Relaxed surfaces of Hf4ZrMnSb2 (I4/mcm)

Miller indices refer to the conventional cell with roughly a = 10.9 Å, c = 5.6 Å. A slab's termination, or an adsorbate's site, needn't be the most stable one. Unless it was free, the lattice is the bulk crystal's, which may come from another functional.

A (110) slab (16 Hf, 4 Mn, 8 Sb and 4 Zr atoms, net moment 5.1 μB), relaxed in r2SCAN with the first 16 atoms held:
32
Lattice="5.5114 0 0 2.7557 7.7766 0 0 0 28.816" pbc="T T F"
Hf 2.756 0.834 6.437
Hf 2.756 6.942 6.437
Sb 2.756 3.888 6.758
Hf 5.511 2.09 7.455
Hf 5.511 5.687 7.455
Mn 1.378 0 8.461
Mn 4.134 0 8.461
Hf 2.756 2.199 9.386
Hf 2.756 5.578 9.386
Sb 5.511 3.888 9.74
Hf 5.511 1.025 10.552
Hf 5.511 6.752 10.552
Sb 2.756 1.33 12.289
Zr 1.378 3.888 12.289
Zr 4.134 3.888 12.289
Sb 2.756 6.447 12.289
Hf 5.511 1.019 14.05
Hf 5.511 6.757 14.05
Sb 5.511 3.888 14.852
Hf 2.756 2.116 15.145
Hf 2.756 5.66 15.145
Mn 1.378 0 16.217
Mn 4.134 0 16.217
Hf 5.511 2.155 17.214
Hf 5.511 5.622 17.214
Sb 2.756 3.888 17.436
Hf 2.756 1.029 18.418
Hf 2.756 6.748 18.418
Zr 4.169 3.888 19.891
Zr 6.854 3.888 19.891
Sb 5.511 1.325 20.106
Sb 5.511 6.452 20.106

A (110) slab with O added as an adsorbate (32 Hf, 8 Mn, 1 O, 16 Sb and 8 Zr atoms, net moment 9.6 μB), relaxed in r2SCAN with the first 32 atoms held:
65
Lattice="2.7557 7.7766 0 -11.0227 0 0 0 0 28.816" pbc="T T F"
Sb -5.511 1.32 6.228
Sb 0 1.32 6.228
Sb -5.511 6.457 6.228
Sb 0 6.457 6.228
Zr -6.85 3.888 6.411
Zr -4.173 3.888 6.411
Zr -1.339 3.888 6.411
Zr 1.339 3.888 6.411
Hf -8.267 1.024 7.924
Hf -2.756 1.024 7.924
Hf -8.267 6.753 7.924
Hf -2.756 6.753 7.924
Sb -8.267 3.888 8.86
Sb -2.756 3.888 8.86
Hf -5.511 2.152 9.115
Hf 0 2.152 9.115
Hf -5.511 5.625 9.115
Hf 0 5.625 9.115
Mn -9.645 0 10.138
Mn -6.889 0 10.138
Mn -4.134 0 10.138
Mn -1.378 0 10.138
Hf -8.267 2.151 11.163
Hf -2.756 2.151 11.163
Hf -8.267 5.626 11.163
Hf -2.756 5.626 11.163
Sb -5.511 3.888 11.468
Sb 0 3.888 11.468
Hf -5.511 1.025 12.289
Hf 0 1.025 12.289
Hf -5.511 6.752 12.289
Hf 0 6.752 12.289
Sb -8.269 1.333 14.041
Sb -2.757 1.332 14.041
Zr -6.891 3.882 14.027
Zr -4.131 3.888 14.024
Zr -1.379 3.891 14.027
Zr 1.374 3.891 14.035
Sb -8.255 6.439 14.035
Sb -2.767 6.444 14.031
Hf -5.506 1.032 15.741
Hf 0.01 1.022 15.749
Hf 0.006 6.715 15.72
Hf -5.519 6.747 15.752
Sb -0.017 3.847 16.596
Sb -5.515 3.889 16.575
Hf -8.257 2.197 16.937
Hf -2.732 2.184 16.949
Hf -8.266 5.565 16.93
Hf -2.763 5.577 16.911
Mn -6.883 0 17.827
Mn 1.349 7.719 17.76
Mn -1.362 7.767 17.818
Mn -9.659 0.006 17.878
Hf -0.008 5.672 18.847
Hf -5.47 2.082 18.853
Hf -5.492 5.696 18.857
Hf -0.012 2.069 18.959
Sb -2.795 3.922 19.533
Sb -8.247 3.897 19.574
Hf -8.15 0.84 19.849
Hf -2.683 0.813 19.905
Hf -8.319 6.96 19.925
Hf -2.73 6.95 19.863
O -0.689 1.009 20.637
